Relaxed point defects in Sr3P2 (R-3)

Each is one defect in a periodic cell, named by the atoms that it adds and removes. Nearby atoms may have rearranged, and its site needn't be the most stable one. Unless it was free, the lattice is the bulk crystal's, which may come from another functional.

One P vacancy (P23Sr36, charge +3), relaxed in r2SCAN:
59
Lattice="6.4127 -11.1071 0 -6.4127 -11.1071 0 0 0 -15.1899" pbc="T T T"
P 6.362 -11.095 -15.144
Sr -1.579 -16.564 -14.373
Sr 2.534 -15.241 -14.215
Sr -1.066 -12.363 -14.099
Sr 3.781 -11.448 -13.884
Sr -4.796 -9.455 -13.418
P 2.069 -4.953 -13.251
P 1.134 -10.307 -13.224
P -3.189 -6.969 -13.241
Sr 0.806 -2.122 -13.202
P -0.001 -14.819 -12.604
P 4.245 -13.778 -12.059
Sr 2.112 -7.732 -12.068
Sr -0.806 -5.355 -12.139
P -3.278 -11.624 -12.041
Sr -1.444 -9.202 -11.916
Sr -2.601 -14.521 -11.116
Sr 1.481 -12.6 -11.121
Sr 1.719 -16.648 -10.984
P 0.008 -7.379 -10.118
Sr 4.865 -13.229 -9.077
Sr -3.803 -11.387 -9.028
Sr -1.009 -19.82 -8.857
P 1.17 -17.8 -8.276
P -3.167 -14.314 -8.183
P 2.019 -12.309 -8.194
Sr 1.393 -5.605 -8.158
Sr 0.858 -9.49 -8.145
Sr -2.19 -7.101 -8.091
P 6.404 -11.1 -7.564
Sr -1.378 -16.536 -6.986
Sr -0.831 -12.715 -6.992
P -1.995 -9.909 -6.98
P 3.208 -7.898 -7.006
P -1.168 -4.398 -7.003
Sr 2.246 -15.097 -6.948
Sr 3.785 -10.886 -6.053
Sr -4.832 -9.01 -6.064
Sr 1.07 -2.401 -6.111
P 0.017 -14.793 -5.049
Sr -1.54 -9.559 -4.004
Sr 2.596 -7.687 -4.029
Sr -1.075 -5.024 -4.05
Sr -2.241 -14.482 -3.166
P 1.167 -3 -3.156
Sr 0.856 -16.902 -3.146
Sr 1.356 -13.031 -3.062
P -4.414 -8.628 -3.1
P 3.217 -10.623 -3.046
P -0.015 -7.397 -2.577
Sr 5.063 -12.904 -2.079
Sr -0.854 -20.109 -1.965
P -2.017 -17.297 -1.98
Sr -4.2 -11.449 -1.961
P 3.183 -15.28 -1.925
P -1.2 -11.833 -1.86
Sr 0.975 -9.742 -1.073
Sr -2.595 -7.14 -1.097
Sr 1.491 -5.288 -1.102

One P vacancy (P23Sr36, charge +1), loosely relaxed in r2SCAN:
59
Lattice="6.4127 -11.1071 0 -6.4127 -11.1071 0 0 0 -15.1899" pbc="T T T"
Sr -1.538 -16.923 -14.141
Sr 2.599 -15.091 -14.142
Sr -1.057 -12.423 -14.142
Sr 4.162 -10.793 -13.295
P 1.172 -10.397 -13.26
Sr -5.018 -9.317 -13.301
P -3.18 -6.928 -13.261
P 2.002 -4.894 -13.261
Sr 0.852 -2.108 -13.299
P -0.001 -14.811 -12.645
P -1.148 -19.291 -12.122
P 4.45 -13.561 -12.123
P -3.31 -11.58 -12.123
Sr -1.383 -9.184 -12.057
Sr 2.225 -7.714 -12.065
Sr -0.851 -5.319 -12.061
Sr 1.059 -17.215 -11.174
Sr -2.614 -14.526 -11.174
Sr 1.549 -12.693 -11.173
P -0.002 -7.404 -10.125
Sr -1.067 -19.833 -9.085
Sr 4.885 -13.224 -9.084
Sr -3.813 -11.377 -9.084
P 1.158 -17.808 -8.207
P -3.171 -14.315 -8.203
P 2.017 -12.312 -8.204
Sr 0.847 -9.5 -8.184
Sr -2.233 -7.09 -8.173
Sr 1.388 -5.625 -8.182
P 0.001 0 -7.595
Sr -1.388 -16.592 -7.009
Sr 2.233 -15.126 -7.017
Sr -0.847 -12.717 -7.005
P -2.017 -9.905 -6.987
P 3.172 -7.902 -6.987
P -1.158 -4.409 -6.984
Sr 3.813 -10.841 -6.106
Sr -4.884 -8.992 -6.106
Sr 1.067 -2.384 -6.106
P 0.002 -14.814 -5.064
Sr -1.547 -9.524 -4.018
Sr 2.613 -7.692 -4.016
Sr -1.057 -5.006 -4.017
Sr 0.851 -16.9 -3.129
Sr -2.225 -14.504 -3.124
Sr 1.383 -13.034 -3.133
P 3.31 -10.639 -3.066
P -4.45 -8.658 -3.067
P 1.148 -2.929 -3.069
P 0.002 -7.408 -2.545
Sr -0.851 -20.112 -1.89
P -2.003 -17.326 -1.929
P 3.181 -15.291 -1.931
Sr 5.02 -12.9 -1.889
P -1.173 -11.82 -1.93
Sr -4.165 -11.427 -1.895
Sr 1.057 -9.796 -1.048
Sr -2.599 -7.129 -1.048
Sr 1.537 -5.296 -1.048

One P vacancy (P23Sr36, charge +2, atomic moments summing to 0.2 μB), relaxed in r2SCAN:
59
Lattice="6.4127 -11.1071 0 -6.4127 -11.1071 0 0 0 -15.1899" pbc="T T T"
Sr -1.54 -16.909 -14.148
Sr 2.587 -15.098 -14.149
Sr -1.044 -12.429 -14.15
Sr 4.097 -10.78 -13.273
Sr -4.977 -9.265 -13.274
P -3.17 -6.917 -13.25
P 2.008 -4.907 -13.25
Sr 0.873 -2.17 -13.272
P 1.159 -10.397 -13.25
P -0.001 -14.812 -12.639
P -1.138 -19.313 -12.173
P 4.464 -13.541 -12.175
P -3.333 -11.577 -12.176
Sr -1.378 -9.185 -12.044
Sr 2.223 -7.71 -12.05
Sr -0.854 -5.323 -12.045
Sr 1.056 -17.208 -11.165
Sr -2.606 -14.527 -11.166
Sr 1.543 -12.698 -11.164
P -0.003 -7.405 -10.118
Sr -1.067 -19.841 -9.092
Sr 4.891 -13.22 -9.092
Sr -3.821 -11.373 -9.091
P 1.155 -17.819 -8.209
P -3.179 -14.308 -8.207
P 2.027 -12.309 -8.206
Sr 0.848 -9.499 -8.176
Sr -2.233 -7.092 -8.166
Sr 1.387 -5.625 -8.174
P 0 -0.001 -7.595
Sr -1.387 -16.592 -7.016
Sr 2.233 -15.126 -7.024
Sr -0.848 -12.719 -7.013
P -2.027 -9.909 -6.984
P 3.18 -7.91 -6.984
P -1.155 -4.398 -6.981
Sr 3.821 -10.844 -6.098
Sr -4.89 -8.997 -6.098
Sr 1.067 -2.376 -6.099
P 0.003 -14.814 -5.071
Sr -1.543 -9.52 -4.026
Sr 2.607 -7.691 -4.024
Sr -1.056 -5.012 -4.025
Sr 0.854 -16.896 -3.145
Sr -2.223 -14.508 -3.141
Sr 1.378 -13.034 -3.146
P 3.334 -10.642 -3.013
P -4.464 -8.677 -3.015
P 1.137 -2.906 -3.018
P 0.001 -7.407 -2.551
Sr -0.874 -20.048 -1.918
P -2.007 -17.311 -1.939
P 3.17 -15.301 -1.94
Sr 4.977 -12.954 -1.916
P -1.16 -11.821 -1.941
Sr -4.098 -11.438 -1.916
Sr 1.045 -9.79 -1.04
Sr -2.587 -7.121 -1.041
Sr 1.54 -5.309 -1.041

One Sr vacancy (P24Sr35, charge -1, atomic moments summing to 0.4 μB), relaxed in r2SCAN:
59
Lattice="6.4127 -11.1071 0 -6.4127 -11.1071 0 0 0 -15.1899" pbc="T T T"
Sr -1.562 -16.975 -14.176
Sr -1.138 -12.455 -14.165
Sr 2.621 -15.115 -14.129
Sr 4.168 -10.8 -13.287
P 1.139 -10.429 -13.263
Sr -5.023 -9.336 -13.279
Sr 0.837 -2.095 -13.251
P -3.146 -6.946 -13.246
P 1.983 -4.906 -13.229
P -0.016 -14.845 -12.673
P 4.406 -13.61 -12.053
Sr 2.22 -7.742 -12.097
P -1.172 -19.271 -12.04
P -3.261 -11.61 -12.033
Sr -1.386 -9.212 -12.041
Sr -0.844 -5.329 -12.037
Sr 1.05 -17.238 -11.195
Sr -2.613 -14.564 -11.176
Sr 1.522 -12.723 -11.203
P 0.03 -7.427 -10.115
Sr 4.852 -13.245 -9.075
Sr -3.801 -11.422 -9.061
Sr -1.07 -19.839 -9.047
P 1.171 -17.82 -8.226
P -3.162 -14.363 -8.188
P 1.999 -12.365 -8.23
Sr 0.88 -9.531 -8.193
Sr -2.22 -7.115 -8.19
Sr 1.402 -5.679 -8.132
P -0.007 -0.017 -7.591
Sr -1.38 -16.62 -6.987
Sr 2.226 -15.17 -6.963
Sr -0.817 -12.768 -6.994
P -1.963 -9.946 -7.045
P -1.169 -4.45 -7.002
P 3.182 -7.924 -6.925
Sr 1.02 -2.417 -6.154
Sr 3.755 -10.883 -6.104
Sr -4.811 -8.994 -6.129
P -0.012 -14.874 -5.039
Sr -1.271 -9.51 -4.073
Sr -1.105 -5.017 -3.993
Sr 2.909 -7.761 -3.799
P -4.019 -8.397 -3.321
Sr -2.332 -14.359 -3.198
P 2.927 -10.747 -3.244
P 1.051 -2.815 -3.191
Sr 0.744 -17.016 -2.993
Sr 1.25 -13.16 -2.981
P 0.154 -7.331 -2.514
Sr 4.915 -12.694 -2.058
Sr -4.294 -11.156 -2.139
P -2.071 -16.996 -1.889
P 3.184 -15.285 -1.878
P -1.284 -11.749 -1.902
Sr -2.468 -7.092 -1.06
Sr 1.537 -5.111 -1.069
Sr 1.031 -9.81 -1.049
P -6.392 -11.139 -0.018

One interstitial P atom (P25Sr36, charge +2, atomic moments summing to 0.4 μB), loosely relaxed in r2SCAN:
61
Lattice="6.4127 -11.1071 0 -6.4127 -11.1071 0 0 0 -15.1899" pbc="T T T"
Sr -1.528 -16.876 -14.164
Sr 2.521 -15.067 -14.218
Sr -1.109 -12.33 -14.08
Sr 4.12 -10.64 -13.34
P -3.211 -6.867 -13.261
P 1.991 -4.846 -13.277
Sr 0.864 -2.005 -13.265
Sr -5.081 -9.263 -13.229
P 1.064 -10.161 -13.119
P -0.016 -14.75 -12.656
P 4.339 -13.456 -12.274
Sr -0.917 -5.138 -12.258
P -1.218 -19.139 -12.035
P -3.27 -11.519 -12.006
Sr -1.516 -9.067 -12.008
Sr 2.221 -7.557 -12.01
Sr -2.611 -14.517 -11.179
Sr 1.518 -12.607 -11.241
Sr 1.059 -17.141 -11.14
P -0.194 -7.083 -9.911
Sr 4.886 -13.182 -9.303
P -0.991 -5.105 -9.269
Sr -1.047 -19.892 -9.104
Sr -3.782 -11.455 -9.051
P 2.059 -12.345 -8.257
P -3.064 -14.392 -8.16
Sr 0.846 -9.563 -8.151
P 1.128 -17.899 -8.146
Sr 1.698 -5.704 -8.032
Sr -2.425 -7.386 -7.936
P -0.014 -0.117 -7.625
Sr 2.227 -15.175 -7.12
P -1.057 -4.678 -7.128
Sr -0.76 -12.81 -7.021
P 3.203 -8.026 -6.989
Sr -1.311 -16.688 -6.881
P -1.999 -10.075 -6.933
Sr 3.814 -10.939 -6.097
Sr 1.203 -2.378 -6.149
Sr -4.978 -9.136 -6.043
P 0.115 -14.837 -5.076
Sr -1.509 -9.596 -3.97
Sr 2.625 -7.748 -3.985
Sr -1.036 -5.074 -3.968
Sr -2.179 -14.51 -3.152
P 1.161 -3.023 -3.22
Sr 0.903 -16.928 -3.129
Sr 1.409 -13.055 -3.084
P 3.252 -10.65 -3.104
P -4.372 -8.649 -3.146
P 0.015 -7.427 -2.533
Sr -0.823 -20.121 -1.968
P -1.979 -17.309 -1.965
P 3.23 -15.334 -1.962
Sr 5.052 -12.896 -1.906
P -1.147 -11.854 -1.875
Sr -4.173 -11.456 -1.949
Sr 1.572 -5.289 -1.072
Sr 1.048 -9.793 -1.004
Sr -2.594 -7.17 -1.034
P 0.023 -22.162 -0.008

P in place of one Sr atom (P25Sr35, charge +3), relaxed in r2SCAN:
60
Lattice="6.4127 -11.1071 0 -6.4127 -11.1071 0 0 0 -15.1899" pbc="T T T"
P 6.329 -11.032 -15.087
Sr -1.616 -16.809 -14.237
Sr 2.585 -15.138 -14.154
Sr -0.941 -12.421 -14.141
P -3.257 -6.977 -13.273
Sr 0.862 -2.162 -13.258
P 1.282 -10.366 -13.158
Sr -4.968 -9.449 -13.102
P 2.057 -5.033 -13.136
Sr 4.219 -10.924 -13.001
P -0.019 -14.916 -12.627
Sr -1.324 -9.174 -12.182
Sr -0.868 -5.412 -12.156
P 4.399 -13.74 -12.054
P -3.154 -11.632 -12.119
Sr 2.426 -7.796 -11.601
Sr 1.039 -17.317 -11.175
Sr -2.599 -14.476 -11.163
Sr 1.506 -12.781 -11.176
P -0.908 -19.779 -11.052
P -0.116 -7.407 -10.099
Sr 4.835 -13.118 -9.194
Sr -3.783 -11.214 -9.205
P -0.766 -19.709 -8.836
Sr 0.802 -9.584 -8.384
Sr 1.299 -5.443 -8.426
P 0.86 -18.199 -8.259
P -3.284 -14.179 -8.185
P 1.946 -12.362 -8.197
Sr -2.283 -7.089 -8.18
P -0.151 -21.712 -7.98
P 3.617 -8.023 -7.97
Sr -1.43 -16.517 -7.189
P -2.014 -9.848 -6.999
P -1.172 -4.314 -7.038
Sr 2.246 -15.017 -6.929
Sr -0.92 -12.682 -6.947
Sr 3.751 -10.725 -6.311
Sr 1.007 -2.292 -6.089
Sr -4.847 -9.032 -6.017
P -0.052 -14.878 -5.124
Sr -1.516 -9.528 -3.976
Sr 2.612 -7.627 -3.96
Sr -1.072 -4.98 -4
P 3.249 -10.538 -3.321
Sr 1.379 -13.007 -3.204
Sr 0.832 -16.888 -3.108
Sr -2.25 -14.46 -3.13
P -4.409 -8.612 -3.111
P 1.14 -2.915 -3.149
P 0.03 -7.39 -2.531
P 3.16 -15.263 -1.956
Sr -0.841 -20.113 -1.945
P -2.054 -17.296 -1.947
Sr 4.985 -12.813 -1.936
P -1.122 -11.817 -1.909
Sr -4.167 -11.388 -1.822
Sr -2.628 -7.134 -1.062
Sr 1.15 -9.783 -1.009
Sr 1.488 -5.257 -1.013

P in place of one Sr atom (P25Sr35, charge -3), relaxed in r2SCAN:
60
Lattice="6.4127 -11.1071 0 -6.4127 -11.1071 0 0 0 -15.1899" pbc="T T T"
P -6.35 -11.211 -15.145
Sr -1.663 -16.674 -14.265
Sr 2.562 -15.088 -14.089
Sr -1.141 -12.353 -14.064
Sr 4.084 -10.831 -13.372
P -3.184 -6.884 -13.32
P 1.894 -4.872 -13.256
P 1.027 -10.385 -13.188
Sr 0.8 -2.094 -13.158
Sr -5.075 -9.365 -13.004
P -1.314 -19.176 -12.833
P -0.046 -14.755 -12.614
Sr 2.219 -7.73 -12.14
P 4.362 -13.582 -12.003
P -3.27 -11.677 -11.984
Sr -0.909 -5.319 -11.991
Sr -1.625 -9.1 -11.766
Sr 0.833 -17.381 -11.326
Sr -2.672 -14.532 -11.137
Sr 1.518 -12.675 -11.116
P 0.099 -7.379 -10.094
P -4.498 -8.371 -9.561
Sr 4.873 -13.12 -8.982
Sr -3.936 -11.241 -9.01
P 1.286 -17.71 -8.317
P -3.157 -14.401 -8.192
Sr -2.167 -7.182 -8.17
P 2.013 -12.296 -8.137
Sr 0.899 -9.481 -8.108
Sr 1.344 -5.627 -8.088
P -0.017 -0.154 -7.298
Sr -1.407 -16.801 -7.142
Sr 2.252 -15.131 -7.079
Sr -0.855 -12.78 -7.079
P -1.203 -4.433 -6.951
P -1.901 -9.986 -6.882
P 2.933 -7.784 -6.725
Sr -4.914 -8.983 -6.331
Sr 3.849 -10.625 -6.066
Sr 1.078 -2.502 -6.082
P -0.021 -14.899 -5.165
Sr -1.621 -9.515 -3.974
Sr -1.135 -5.019 -3.995
Sr 2.548 -7.675 -3.846
Sr -2.287 -14.487 -3.254
Sr 0.773 -16.911 -3.17
Sr 1.341 -13.016 -3.212
P -4.525 -8.607 -3.161
P 1.108 -3.03 -3.112
P 3.215 -10.586 -2.94
P -0.101 -7.396 -2.436
P -2.064 -17.18 -1.98
Sr -4.259 -11.429 -2.003
P 3.081 -15.256 -1.925
Sr 5.006 -12.864 -1.933
P -1.221 -11.872 -1.93
Sr -0.916 -19.99 -1.52
Sr -2.74 -7.122 -1.061
Sr 0.933 -9.819 -0.977
Sr 1.446 -5.241 -1.024

P in place of one Sr atom (P25Sr35, charge +2, atomic moments summing to 0.4 μB), loosely relaxed in r2SCAN:
60
Lattice="6.4127 -11.1071 0 -6.4127 -11.1071 0 0 0 -15.1899" pbc="T T T"
Sr -1.06 -12.396 -14.159
Sr -1.574 -16.897 -14.117
Sr 2.563 -15.065 -14.136
Sr 4.121 -10.682 -13.266
P 1.137 -10.354 -13.263
Sr -5.063 -9.195 -13.301
P -3.168 -6.864 -13.26
Sr 0.812 -2.047 -13.345
P 1.931 -4.827 -13.236
P -0.014 -14.758 -12.634
P 4.416 -13.499 -12.157
P -3.342 -11.525 -12.188
P -1.186 -19.197 -12.055
Sr -1.409 -9.145 -12.065
Sr 2.193 -7.651 -12.066
Sr -0.868 -5.255 -11.995
Sr -2.65 -14.483 -11.204
Sr 1.536 -12.648 -11.157
Sr 1.029 -17.159 -11.149
P -0.008 -7.409 -10.097
Sr -1.094 -19.804 -9.106
Sr 4.867 -13.221 -9.12
Sr -3.805 -11.372 -9.141
P 1.167 -17.815 -8.201
P -3.162 -14.304 -8.221
Sr -2.233 -7.094 -8.164
Sr 1.403 -5.63 -8.16
P 2.022 -12.295 -8.134
Sr 0.854 -9.485 -8.146
P -6.408 -11.108 -7.682
Sr -1.378 -16.587 -7.036
Sr 2.244 -15.148 -6.993
Sr -0.846 -12.758 -6.991
P -1.154 -4.4 -7.014
P -2.053 -9.922 -6.938
P 3.187 -7.908 -6.895
Sr -4.963 -9.02 -6.184
Sr 1.069 -2.368 -6.151
Sr 3.917 -10.803 -6.13
P 0.023 -14.887 -5.021
Sr -1.283 -9.615 -4.097
Sr -0.985 -5.042 -4.081
Sr 2.916 -7.608 -3.862
Sr -2.251 -14.448 -3.174
P 1.057 -20.115 -3.073
Sr 1.442 -13.182 -3.132
P 1.142 -2.968 -3.136
Sr 0.594 -17.06 -2.973
P 3.868 -10.493 -2.921
P 0.06 -7.464 -2.575
P -0.694 -20.819 -1.955
P 3.153 -15.435 -1.974
P -1.049 -11.761 -1.996
Sr -4.152 -11.507 -1.979
Sr 5.067 -13.071 -1.871
P -2.105 -17.064 -1.821
Sr 1.159 -9.762 -0.989
Sr -2.485 -7.095 -0.964
Sr 1.518 -5.244 -1.026
P -0.096 -22.015 -0.229

Sr in place of one P atom (P23Sr37, charge +1), relaxed in r2SCAN:
60
Lattice="6.4127 -11.1071 0 -6.4127 -11.1071 0 0 0 -15.1899" pbc="T T T"
Sr -1.49 -16.965 -14.049
Sr 2.624 -15.021 -14.05
Sr -1.129 -12.419 -14.045
Sr 3.945 -10.802 -13.863
Sr 0.988 -2.284 -13.855
Sr -4.915 -9.115 -13.848
P 1.034 -10.386 -13.178
P -3.103 -6.801 -13.177
P 2.079 -5.01 -13.179
P 0.001 -14.799 -12.51
P -1.077 -19.467 -12.092
P 4.578 -13.405 -12.091
P -3.504 -11.544 -12.07
Sr 2.248 -7.819 -11.97
Sr -0.757 -5.24 -11.961
Sr -1.492 -9.142 -11.945
Sr 6.404 -11.102 -11.398
Sr 1.075 -17.288 -11.109
Sr -2.688 -14.495 -11.101
Sr 1.623 -12.632 -11.109
P 0.006 -7.395 -10.04
Sr -1.125 -19.686 -8.933
Sr 4.789 -13.327 -8.922
Sr -3.703 -11.398 -8.904
P 1.139 -17.827 -8.097
P -3.184 -14.289 -8.085
P 2.039 -12.322 -8.088
Sr 0.859 -9.504 -8.091
Sr -2.239 -7.087 -8.082
Sr 1.389 -5.614 -8.078
Sr 2.215 -15.146 -6.858
Sr -0.827 -12.715 -6.85
P -2.006 -9.887 -6.9
P 3.162 -7.9 -6.88
P -1.154 -4.412 -6.873
Sr -1.402 -16.569 -6.848
Sr 3.822 -10.828 -5.893
Sr -4.865 -8.999 -5.888
Sr 1.065 -2.403 -5.868
P -0.004 -14.811 -4.932
Sr -1.489 -9.518 -3.93
Sr 2.58 -7.643 -3.918
Sr -1.086 -5.059 -3.917
Sr 0.893 -16.853 -2.958
Sr 1.324 -13.016 -2.958
P 3.048 -10.572 -2.984
P -4.255 -8.454 -2.989
P 1.224 -3.199 -2.97
Sr -2.207 -14.564 -2.934
P 0.002 -7.41 -2.474
Sr -0.799 -20.182 -2.228
Sr 5.06 -12.831 -2.218
Sr -4.244 -11.423 -2.235
P -1.929 -17.399 -1.817
P 3.199 -15.196 -1.821
P -1.27 -11.847 -1.817
Sr 0.863 -9.791 -0.973
Sr -2.491 -6.967 -0.968
Sr 1.629 -5.478 -0.962
P -6.405 -11.105 -0.179

Sr in place of one P atom (P23Sr37, charge +3), loosely relaxed in r2SCAN:
60
Lattice="6.4127 -11.1071 0 -6.4127 -11.1071 0 0 0 -15.1899" pbc="T T T"
Sr -1.543 -16.854 -14.102
Sr -1.094 -12.433 -14.057
Sr 2.634 -15.12 -14.034
P 1.196 -10.424 -13.198
P 2.05 -4.857 -13.234
Sr 0.894 -2.093 -13.22
Sr 4.18 -10.85 -13.073
Sr -4.945 -9.373 -13.066
P -3.142 -6.969 -13.144
P -0.003 -14.83 -12.599
P -1.125 -19.29 -12.088
Sr 2.271 -7.696 -12.114
P 4.502 -13.608 -12.006
Sr -0.778 -5.33 -12.037
P -3.266 -11.621 -11.937
Sr -1.317 -9.213 -11.924
Sr 1.549 -12.756 -11.166
Sr 1.056 -17.208 -11.12
Sr -2.596 -14.569 -11.067
P 0.157 -7.359 -10.08
Sr -1.051 -19.843 -8.983
Sr 4.959 -13.238 -9.018
Sr -3.81 -11.425 -8.965
P 1.989 -12.431 -8.259
Sr -2.123 -7.014 -8.262
Sr 0.993 -9.51 -8.238
P 1.172 -17.849 -8.139
P -3.203 -14.314 -8.073
Sr 1.423 -5.641 -8.02
P -0.042 -22.092 -7.216
Sr 2.228 -15.199 -6.979
Sr -0.806 -12.738 -6.98
P -1.78 -9.875 -7.024
Sr -1.368 -16.544 -6.923
P -1.158 -4.384 -6.898
P 3.301 -8.003 -6.754
Sr -4.403 -8.94 -6.242
Sr 3.522 -11.275 -6.096
Sr 1.048 -2.394 -5.945
P 0.053 -14.773 -4.977
Sr -0.899 -20.191 -4.782
Sr -1.535 -9.584 -3.953
Sr 2.404 -7.644 -3.887
Sr -1.123 -5.013 -3.918
Sr -2.247 -14.515 -3.075
P -4.713 -8.721 -3.138
Sr 0.827 -16.878 -3.033
Sr 1.375 -13.045 -2.96
P 3.45 -10.57 -3.027
P 1.122 -2.975 -2.96
P -0.132 -7.445 -2.42
P -2.032 -17.398 -1.934
P -1.21 -11.812 -1.865
Sr -4.227 -11.444 -1.856
P 3.161 -15.31 -1.82
Sr 5.027 -12.924 -1.762
Sr -0.94 -20.08 -1.237
Sr 1.477 -5.31 -0.957
Sr 1.005 -9.805 -0.936
Sr -2.713 -7.187 -0.95

Sr in place of one P atom (P23Sr37, charge +5), relaxed in r2SCAN:
60
Lattice="6.4127 -11.1071 0 -6.4127 -11.1071 0 0 0 -15.1899" pbc="T T T"
Sr -1.582 -16.636 -14.253
Sr -1.104 -12.437 -14.05
Sr 2.636 -15.159 -14.002
Sr 3.958 -10.936 -13.232
P 1.105 -10.445 -13.184
P 2.061 -4.861 -13.214
Sr -4.739 -9.31 -13.107
P -3.044 -6.955 -13.073
Sr 0.943 -2.192 -13.055
P -1.086 -19.424 -12.938
P -0.002 -14.83 -12.563
Sr 2.318 -7.718 -12.222
P 4.524 -13.571 -12.074
Sr -0.737 -5.334 -11.968
P -3.281 -11.629 -11.942
Sr -1.274 -9.232 -11.811
Sr 0.976 -17.299 -11.245
Sr 1.529 -12.756 -11.13
Sr -2.564 -14.577 -11
P 0.288 -7.373 -10.075
Sr 4.969 -13.215 -9.016
Sr -1.093 -19.929 -8.852
Sr -3.824 -11.426 -8.912
Sr -2.124 -7.027 -8.365
P 1.128 -17.902 -8.266
P 2.043 -12.387 -8.253
Sr 1.013 -9.499 -8.17
P -3.186 -14.323 -8.016
Sr 1.446 -5.658 -7.969
P -0.042 -22.099 -7.112
Sr 2.217 -15.217 -7.085
Sr -0.78 -12.718 -6.987
P -1.82 -9.847 -7.032
Sr -1.342 -16.58 -6.874
P -1.174 -4.405 -6.941
P 3.352 -8.076 -6.658
Sr -4.432 -8.857 -6.198
Sr 3.501 -11.306 -6.005
Sr 1.02 -2.43 -5.941
P 0.13 -14.752 -5.006
Sr -0.871 -20.327 -4.559
Sr -1.489 -9.553 -3.977
Sr -1.178 -5.039 -3.959
Sr 2.421 -7.642 -3.846
Sr -2.262 -14.478 -3.216
Sr 0.822 -16.862 -3.048
P -4.723 -8.702 -2.977
Sr 1.358 -13.052 -2.905
P 1.07 -2.92 -2.922
P 3.474 -10.567 -2.769
P -0.134 -7.414 -2.43
P -2.068 -17.256 -2.027
Sr -4.128 -11.453 -2.01
P -1.22 -11.813 -1.885
P 3.132 -15.341 -1.792
Sr 4.937 -13.045 -1.803
Sr -1.059 -19.781 -1.012
Sr 1.437 -5.271 -0.964
Sr 0.933 -9.781 -0.912
Sr -2.678 -7.16 -0.92

Sr in place of one P atom (P23Sr37, charge +2, atomic moments summing to 0.2 μB), loosely relaxed in r2SCAN:
60
Lattice="6.4127 -11.1071 0 -6.4127 -11.1071 0 0 0 -15.1899" pbc="T T T"
Sr -1.494 -16.96 -14.048
Sr 2.62 -15.03 -14.048
Sr -1.116 -12.425 -14.045
Sr 3.943 -10.802 -13.817
Sr -4.917 -9.111 -13.803
Sr 0.985 -2.288 -13.809
P 1.033 -10.387 -13.189
P -3.099 -6.802 -13.186
P 2.075 -5.016 -13.188
P 0.002 -14.802 -12.511
P -1.074 -19.478 -12.076
P 4.585 -13.4 -12.075
P -3.513 -11.541 -12.064
Sr -1.49 -9.141 -11.967
Sr 2.246 -7.827 -11.984
Sr -0.755 -5.242 -11.974
Sr 6.406 -11.103 -11.347
Sr 1.082 -17.283 -11.119
Sr -2.686 -14.504 -11.115
Sr 1.613 -12.628 -11.12
P 0.004 -7.4 -10.055
Sr -1.13 -19.68 -8.942
Sr 4.792 -13.34 -8.934
Sr -3.677 -11.395 -8.931
P 1.137 -17.831 -8.097
P -3.189 -14.286 -8.091
P 2.049 -12.314 -8.09
Sr 0.841 -9.492 -8.1
Sr -2.228 -7.085 -8.1
Sr 1.388 -5.631 -8.102
P -2.024 -9.9 -6.893
P 3.176 -7.909 -6.882
P -1.151 -4.4 -6.88
Sr -1.4 -16.556 -6.831
Sr 2.209 -15.147 -6.841
Sr -0.813 -12.724 -6.844
Sr 3.799 -10.834 -5.933
Sr -4.865 -8.976 -5.939
Sr 1.076 -2.414 -5.927
P -0.003 -14.806 -4.924
Sr -1.493 -9.521 -3.923
Sr 2.585 -7.643 -3.914
Sr -1.087 -5.053 -3.915
Sr 0.884 -16.852 -2.958
Sr 1.328 -13.022 -2.956
P 3.093 -10.589 -3.015
P -4.298 -8.49 -3.025
P 1.215 -3.145 -3.014
Sr -2.204 -14.553 -2.938
P 0 -7.407 -2.477
Sr -0.821 -20.159 -2.159
Sr 5.051 -12.854 -2.155
Sr -4.218 -11.42 -2.167
P -1.942 -17.383 -1.817
P 3.196 -15.209 -1.82
P -1.254 -11.839 -1.816
Sr 0.888 -9.788 -0.979
Sr -2.51 -6.985 -0.979
Sr 1.617 -5.448 -0.974
P -6.404 -11.106 -0.139

Sr in place of one P atom (P23Sr37, charge +4, atomic moments summing to 0.2 μB), loosely relaxed in r2SCAN:
60
Lattice="6.4127 -11.1071 0 -6.4127 -11.1071 0 0 0 -15.1899" pbc="T T T"
Sr -1.582 -16.665 -14.222
Sr 2.643 -15.152 -13.997
Sr -1.1 -12.432 -14.044
Sr 4.065 -10.931 -13.22
P 1.155 -10.448 -13.199
P 2.045 -4.834 -13.239
Sr -4.797 -9.376 -13.15
P -3.066 -6.982 -13.095
Sr 0.915 -2.123 -13.137
P -1.097 -19.361 -12.722
P 0.002 -14.82 -12.572
Sr 2.305 -7.707 -12.225
P 4.513 -13.589 -12.023
Sr -0.742 -5.33 -11.991
P -3.263 -11.63 -11.912
Sr -1.272 -9.23 -11.846
Sr 0.971 -17.301 -11.25
Sr 1.542 -12.752 -11.13
Sr -2.577 -14.57 -11.021
P 0.269 -7.369 -10.081
Sr 4.962 -13.219 -9.006
Sr -1.091 -19.907 -8.912
Sr -3.816 -11.425 -8.914
Sr -2.125 -7.027 -8.361
P 1.133 -17.886 -8.263
P 2.024 -12.383 -8.243
Sr 0.999 -9.492 -8.176
P -3.183 -14.331 -8.024
Sr 1.438 -5.661 -7.972
P -0.047 -22.088 -7.148
Sr 2.213 -15.209 -7.08
Sr -0.786 -12.722 -6.975
P -1.817 -9.849 -7.024
Sr -1.339 -16.576 -6.882
P -1.179 -4.409 -6.939
P 3.35 -8.059 -6.684
Sr -4.438 -8.863 -6.223
Sr 3.512 -11.285 -6.02
Sr 1.023 -2.421 -5.959
P 0.126 -14.762 -4.993
Sr -0.876 -20.286 -4.57
Sr -1.548 -9.559 -3.954
Sr -1.167 -5.029 -3.953
Sr 2.413 -7.66 -3.855
Sr -2.262 -14.493 -3.182
Sr 0.835 -16.866 -3.026
P -4.7 -8.705 -3.03
P 1.084 -2.954 -2.973
Sr 1.367 -13.051 -2.898
P 3.459 -10.567 -2.836
P -0.138 -7.425 -2.431
P -2.046 -17.32 -2.005
P -1.242 -11.821 -1.873
Sr -4.21 -11.466 -1.913
P 3.16 -15.315 -1.783
Sr 5.003 -12.979 -1.757
Sr -1.026 -19.885 -0.981
Sr 1.445 -5.278 -0.98
Sr 0.941 -9.797 -0.927
Sr -2.681 -7.154 -0.925
